Relaxed structures: I41/amd TiO2(101) on R-3m RbErO2(10-14)

4 cells of TiO2(101) on 3 of RbErO2(10-14), with [010] along [20-2-1]; the film is strained by +0.3% and +0.1% in the plane and +0.0% along its normal. The learned potential PET-MAD placed the film on the substrate, for up to three pairs of terminations. DFT then relaxed up to 6 Å on each side of the interface, with the rest of the substrate held and the rest of the film rigid, and the same atoms of each slab alone.

The interface (24 Er, 144 O, 24 Rb and 48 Ti atoms), relaxed in r2SCAN+rVV10:
240
Lattice="0 7.5799 0 -10.2743 0 0 0 0 53.76" pbc="T T F"
Rb -8.554 4.24 6.622
Rb -5.13 4.24 6.622
Rb -1.705 4.24 6.622
O -6.853 6.588 6.926
O -3.428 6.588 6.926
O -0.004 6.588 6.926
Er -8.564 0.403 7.196
Er -5.139 0.403 7.196
Er -1.714 0.403 7.196
O -6.852 1.973 7.304
O -3.427 1.973 7.304
O -0.002 1.973 7.304
O -8.563 0.576 9.379
O -5.138 0.576 9.379
O -1.713 0.576 9.379
Er -6.85 2.123 9.587
Er -3.426 2.123 9.587
Er -0.001 2.123 9.587
Rb -10.272 5.798 9.586
Rb -6.847 5.798 9.586
Rb -3.422 5.798 9.586
O -8.563 3.577 9.873
O -5.138 3.577 9.873
O -1.714 3.577 9.873
O -6.849 2.153 11.934
O -3.425 2.153 11.934
O 0 2.153 11.934
Er -8.562 3.633 12.188
Er -5.137 3.633 12.188
Er -1.712 3.633 12.188
Rb -8.562 7.423 12.188
Rb -5.137 7.423 12.188
Rb -1.712 7.423 12.188
O -6.849 5.113 12.441
O -3.425 5.113 12.441
O 0 5.113 12.441
O -8.562 3.7 14.464
O -5.137 3.7 14.464
O -1.712 3.7 14.464
Rb -6.849 1.39 14.718
Rb -3.425 1.39 14.718
Rb 0 1.39 14.718
Er -6.849 5.18 14.718
Er -3.425 5.18 14.718
Er 0 5.18 14.718
O -8.562 6.66 14.972
O -5.137 6.66 14.972
O -1.712 6.66 14.972
O -6.849 5.248 16.994
O -3.425 5.248 16.994
O 0 5.248 16.994
Rb -8.562 2.938 17.248
Rb -5.137 2.938 17.248
Rb -1.712 2.938 17.248
Er -8.562 6.728 17.248
Er -5.137 6.728 17.248
Er -1.712 6.728 17.248
O -6.849 0.628 17.502
O -3.425 0.628 17.502
O 0 0.628 17.502
O -8.562 6.795 19.525
O -5.137 6.795 19.525
O -1.712 6.795 19.525
Er -6.849 0.695 19.779
Er -3.425 0.695 19.779
Er 0 0.695 19.779
Rb -6.849 4.485 19.779
Rb -3.425 4.485 19.779
Rb 0 4.485 19.779
O -8.562 2.175 20.032
O -5.137 2.175 20.032
O -1.712 2.175 20.032
O -6.843 0.765 22.05
O -3.418 0.754 22.071
O -0.01 0.755 22.062
Rb -8.579 6.075 22.247
Er -8.571 2.204 22.276
Er -5.124 2.203 22.298
Rb -5.112 6.063 22.259
Er -1.714 2.225 22.391
Rb -1.711 6.078 22.438
O -6.843 3.716 22.451
O -0.019 3.707 22.644
O -3.404 3.697 22.696
O -8.498 2.31 24.488
O -5.201 2.326 24.558
Er -6.865 3.935 24.568
O -1.697 2.368 24.651
O -8.587 5.23 24.743
Er -10.092 3.703 24.846
O -5.125 5.2 24.754
Er -3.592 3.666 24.916
Rb -6.884 0.13 25
Rb -10.229 0.052 25.1
Rb -3.546 7.512 25.182
O -1.467 5.186 25.772
O -3.637 1.656 27.238
O -3.684 5.033 27.152
O -8.806 3.366 27.252
O -8.735 7.243 27.316
Ti -1.861 5.27 27.487
O -1.48 7.26 27.71
O -6.657 1.462 27.934
O -1.456 3.345 27.85
O -6.692 5.236 27.886
Ti -2.004 1.513 28.089
Ti -7.183 3.372 28.145
Ti -7.138 7.082 28.191
O -5.15 7.146 28.494
O -0.104 5.306 28.571
Ti -4.834 1.505 28.7
O -0.073 1.49 28.713
Ti -10.001 3.412 28.744
O -5.239 3.363 28.684
Ti -4.698 5.247 28.692
Ti -9.983 7.177 28.741
O -3.011 5.334 29.537
O -2.954 1.424 29.596
O -8.112 3.401 29.638
O -8.096 7.072 29.669
O -5.198 1.448 30.687
O -0.06 3.407 30.7
O -5.242 5.287 30.695
O -0.061 7.17 30.699
Ti -3.413 5.278 31.376
Ti -3.419 1.477 31.503
Ti -8.554 3.383 31.535
Ti -8.553 7.165 31.545
O -8.163 1.477 31.618
O -3.013 3.367 31.583
O -3.015 7.172 31.634
O -8.18 5.262 31.67
O -1.531 1.485 32.191
O -6.678 3.365 32.188
O -1.534 5.271 32.18
O -6.689 7.171 32.209
Ti -6.319 1.479 32.321
Ti -1.182 3.374 32.321
Ti -6.319 5.269 32.321
Ti -1.182 7.164 32.321
O -4.474 1.463 33.056
O -9.611 3.358 33.056
O -4.474 5.253 33.056
O -9.611 7.148 33.056
O -6.646 1.494 34.229
O -1.509 3.389 34.229
O -6.646 5.285 34.229
O -1.509 7.179 34.229
Ti -4.803 1.478 34.963
Ti -9.941 3.373 34.963
Ti -4.803 5.268 34.963
Ti -9.941 7.163 34.963
O -9.566 1.478 35.109
O -4.429 3.373 35.109
O -9.566 5.268 35.109
O -4.429 7.163 35.109
O -2.958 1.479 35.695
O -8.095 3.374 35.695
O -2.958 5.269 35.695
O -8.095 7.164 35.695
Ti -7.723 1.479 35.838
Ti -2.585 3.374 35.838
Ti -7.723 5.269 35.838
Ti -2.585 7.164 35.838
O -5.878 1.463 36.574
O -0.741 3.358 36.574
O -5.878 5.253 36.574
O -0.741 7.148 36.574
O -8.05 1.494 37.746
O -2.913 3.389 37.746
O -8.05 5.285 37.746
O -2.913 7.179 37.746
Ti -6.207 1.478 38.48
Ti -1.07 3.373 38.48
Ti -6.207 5.268 38.48
Ti -1.07 7.163 38.48
O -0.696 1.478 38.626
O -5.833 3.373 38.626
O -0.696 5.268 38.626
O -5.833 7.163 38.626
O -4.362 1.479 39.213
O -9.499 3.374 39.213
O -4.362 5.269 39.213
O -9.499 7.164 39.213
Ti -9.126 1.479 39.355
Ti -3.989 3.374 39.355
Ti -9.126 5.269 39.355
Ti -3.989 7.164 39.355
O -7.282 1.463 40.091
O -2.144 3.358 40.091
O -7.282 5.253 40.091
O -2.144 7.148 40.091
O -9.453 1.494 41.264
O -4.316 3.389 41.264
O -9.453 5.285 41.264
O -4.316 7.179 41.264
Ti -7.61 1.478 41.998
Ti -2.473 3.373 41.998
Ti -7.61 5.268 41.998
Ti -2.473 7.163 41.998
O -2.099 1.478 42.143
O -7.236 3.373 42.143
O -2.099 5.268 42.143
O -7.236 7.163 42.143
O -5.758 1.481 42.688
O -0.621 3.376 42.688
O -5.758 5.271 42.688
O -0.621 7.165 42.688
Ti -0.219 1.475 42.815
Ti -5.356 3.37 42.815
Ti -0.219 5.265 42.815
Ti -5.356 7.16 42.815
O -8.729 1.476 43.616
O -3.591 3.371 43.616
O -8.729 5.266 43.616
O -3.591 7.161 43.616
O -0.698 1.48 44.709
O -5.835 3.375 44.709
O -0.698 5.27 44.709
O -5.835 7.165 44.709
Ti -9.117 1.479 45.653
O -3.598 1.478 45.678
O -8.735 3.373 45.678
Ti -3.979 3.374 45.653
Ti -9.117 5.269 45.653
O -3.598 5.269 45.678
O -8.735 7.163 45.678
Ti -3.979 7.164 45.653
Ti -1.638 1.478 46.215
Ti -6.775 3.373 46.215
Ti -1.638 5.268 46.215
Ti -6.775 7.163 46.215
O -7.279 1.48 46.434
O -2.142 3.375 46.434
O -7.279 5.27 46.434
O -2.142 7.165 46.434
O -0.028 1.48 47.07
O -5.165 3.375 47.07
O -0.028 5.27 47.07
O -5.165 7.165 47.07

The strained slab of I41/amd TiO2(101) alone (96 O and 48 Ti atoms), relaxed in r2SCAN+rVV10:
144
Lattice="0 7.5799 0 -10.2743 0 0 0 0 33.6" pbc="T T F"
O -3.628 1.505 6.886
O -8.765 3.4 6.886
O -3.628 5.295 6.886
O -8.765 7.19 6.886
O -6.647 1.504 7.535
O -1.51 3.399 7.535
O -6.647 5.294 7.535
O -1.51 7.189 7.535
Ti -2.023 1.503 7.731
Ti -7.161 3.398 7.731
Ti -2.023 5.293 7.731
Ti -7.161 7.188 7.731
Ti -4.819 1.503 8.311
O -0.056 1.504 8.276
Ti -9.956 3.398 8.311
O -5.193 3.399 8.276
Ti -4.819 5.293 8.311
O -0.056 5.294 8.276
Ti -9.956 7.188 8.311
O -5.193 7.189 8.276
O -2.95 1.499 9.248
O -8.087 3.394 9.248
O -2.95 5.289 9.248
O -8.087 7.184 9.248
O -5.202 1.506 10.339
O -0.065 3.401 10.339
O -5.202 5.296 10.339
O -0.064 7.191 10.339
Ti -3.445 1.501 11.142
Ti -8.582 3.396 11.142
Ti -3.445 5.291 11.142
Ti -8.582 7.186 11.142
O -8.172 1.499 11.265
O -3.035 3.394 11.265
O -8.172 5.289 11.265
O -3.035 7.184 11.265
O -1.548 1.502 11.835
O -6.685 3.397 11.835
O -1.548 5.291 11.835
O -6.685 7.186 11.835
Ti -6.33 1.5 11.96
Ti -1.193 3.395 11.96
Ti -6.33 5.29 11.96
Ti -1.193 7.185 11.96
O -4.485 1.484 12.696
O -9.623 3.379 12.696
O -4.485 5.274 12.696
O -9.623 7.169 12.696
O -6.657 1.515 13.869
O -1.52 3.41 13.869
O -6.657 5.305 13.869
O -1.52 7.2 13.869
Ti -4.814 1.499 14.603
Ti -9.951 3.394 14.603
Ti -4.814 5.289 14.603
Ti -9.951 7.184 14.603
O -9.577 1.499 14.748
O -4.44 3.394 14.748
O -9.577 5.289 14.748
O -4.44 7.184 14.748
O -2.969 1.5 15.335
O -8.106 3.395 15.335
O -2.969 5.29 15.335
O -8.106 7.185 15.335
Ti -7.734 1.5 15.477
Ti -2.596 3.395 15.477
Ti -7.734 5.29 15.477
Ti -2.596 7.185 15.477
O -5.889 1.484 16.213
O -0.752 3.379 16.213
O -5.889 5.274 16.213
O -0.752 7.169 16.213
O -8.061 1.515 17.386
O -2.923 3.41 17.386
O -8.061 5.305 17.386
O -2.923 7.2 17.386
Ti -6.218 1.499 18.12
Ti -1.081 3.394 18.12
Ti -6.218 5.289 18.12
Ti -1.081 7.184 18.12
O -0.707 1.499 18.265
O -5.844 3.394 18.265
O -0.707 5.289 18.265
O -5.844 7.184 18.265
O -4.373 1.5 18.852
O -9.51 3.395 18.852
O -4.373 5.29 18.852
O -9.51 7.185 18.852
Ti -9.137 1.5 18.995
Ti -4 3.395 18.995
Ti -9.137 5.29 18.995
Ti -4 7.185 18.995
O -7.293 1.484 19.73
O -2.155 3.379 19.73
O -7.293 5.274 19.73
O -2.155 7.169 19.73
O -9.464 1.515 20.903
O -4.327 3.41 20.903
O -9.464 5.305 20.903
O -4.327 7.2 20.903
Ti -7.621 1.499 21.637
Ti -2.484 3.394 21.637
Ti -7.621 5.289 21.637
Ti -2.484 7.184 21.637
O -2.11 1.499 21.783
O -7.247 3.394 21.783
O -2.11 5.289 21.783
O -7.247 7.184 21.783
O -5.769 1.501 22.328
O -0.632 3.396 22.328
O -5.769 5.291 22.328
O -0.632 7.186 22.328
Ti -0.23 1.496 22.454
Ti -5.367 3.391 22.454
Ti -0.23 5.286 22.454
Ti -5.367 7.181 22.454
O -8.74 1.497 23.256
O -3.603 3.392 23.256
O -8.74 5.287 23.256
O -3.603 7.182 23.256
O -0.709 1.501 24.349
O -5.846 3.396 24.349
O -0.709 5.291 24.349
O -5.846 7.186 24.349
Ti -9.128 1.5 25.292
O -3.609 1.499 25.318
O -8.746 3.394 25.318
Ti -3.99 3.395 25.292
Ti -9.128 5.29 25.292
O -3.609 5.289 25.318
O -8.746 7.184 25.318
Ti -3.99 7.185 25.292
Ti -1.649 1.499 25.855
Ti -6.786 3.394 25.855
Ti -1.649 5.289 25.855
Ti -6.786 7.184 25.855
O -7.29 1.501 26.073
O -2.152 3.396 26.073
O -7.29 5.291 26.073
O -2.152 7.186 26.073
O -0.038 1.501 26.71
O -5.176 3.396 26.71
O -0.038 5.291 26.71
O -5.176 7.186 26.71
